Relaxed crystal structures

Fe2F5 (P-1), relaxed in r2SCAN+U:
{"group": "P-1", "cell": {"a": 6.948, "b": 4.85, "c": 5.592, "alpha": 91.44, "beta": 105.32, "gamma": 69.26}, "sites": [["Fe", "2i", 0.2798, 0.114, 0.2754], ["Fe", "2i", 0.2799, 0.6114, 0.7765], ["F", "2i", 0.0171, 0.0787, 0.2539], ["F", "2i", 0.2146, 0.4644, 0.4483], ["F", "2i", 0.2161, 0.3194, 0.9702], ["F", "2i", 0.5895, 0.1158, 0.3827], ["F", "2i", 0.6004, 0.2643, 0.8736]]}

FePdF5 (P-1), relaxed in r2SCAN+U:
{"group": "P-1", "cell": {"a": 7.052, "b": 4.966, "c": 5.702, "alpha": 90.62, "beta": 104.41, "gamma": 68.64}, "sites": [["Fe", "2i", 0.2796, 0.1156, 0.2821], ["Pd", "2i", 0.2852, 0.6101, 0.7817], ["F", "2i", 0.0234, 0.0726, 0.2593], ["F", "2i", 0.2037, 0.459, 0.4384], ["F", "2i", 0.2193, 0.3041, 0.9748], ["F", "2i", 0.5862, 0.1109, 0.3822], ["F", "2i", 0.6021, 0.2604, 0.8527]]}

FePdF5 (C2/m), relaxed in r2SCAN+U:
{"group": "C2/m", "cell": {"a": 8.222, "b": 7.976, "c": 6.925, "beta": 109.33}, "sites": [["Fe", "4i", 0.1756, 0, 0.2001], ["Pd", "4i", 0.3248, 0, 0.8085], ["F", "4i", 0.0792, 0, 0.8719], ["F", "4i", 0.2424, 0, 0.4844], ["F", "4i", 0.3971, 0, 0.149], ["F", "8j", 0.1728, 0.2351, 0.1854]]}

FePdF6 (P-1), relaxed in r2SCAN+U:
{"group": "P-1", "cell": {"a": 5.53, "b": 5.432, "c": 5.377, "alpha": 55.24, "beta": 55.62, "gamma": 54.11}, "sites": [["Fe", "1a", 0, 0, 0], ["Pd", "1h", 0.5, 0.5, 0.5], ["F", "2i", 0.0956, 0.3707, 0.7672], ["F", "2i", 0.7488, 0.1065, 0.3934], ["F", "2i", 0.3855, 0.7502, 0.1122]]}

FePdF5 (C2), relaxed in r2SCAN+U:
{"group": "C2", "cell": {"a": 4.962, "b": 14.941, "c": 4.864, "beta": 89.55}, "sites": [["Fe", "2a", 0, 0.99, 0], ["Fe", "2a", 0, 0.2096, 0], ["Pd", "2b", 0, 0.3893, 0.5], ["Pd", "2b", 0, 0.6064, 0.5], ["F", "4c", 0.1601, 0.0971, 0.2033], ["F", "4c", 0.1687, 0.2899, 0.2384], ["F", "4c", 0.1909, 0.4988, 0.2536], ["F", "4c", 0.2015, 0.6973, 0.2414], ["F", "4c", 0.1693, 0.9079, 0.2277]]}

FePdF5 (C2221), relaxed in r2SCAN+U:
{"group": "C222_1", "cell": {"a": 14.826, "b": 5.021, "c": 4.812}, "sites": [["Fe", "4a", 0.9116, 0, 0], ["Pd", "4a", 0.6894, 0, 0], ["F", "4b", 0, 0.151, 0.25], ["F", "8c", 0.8086, 0.1605, 0.2206], ["F", "8c", 0.403, 0.1987, 0.2334]]}
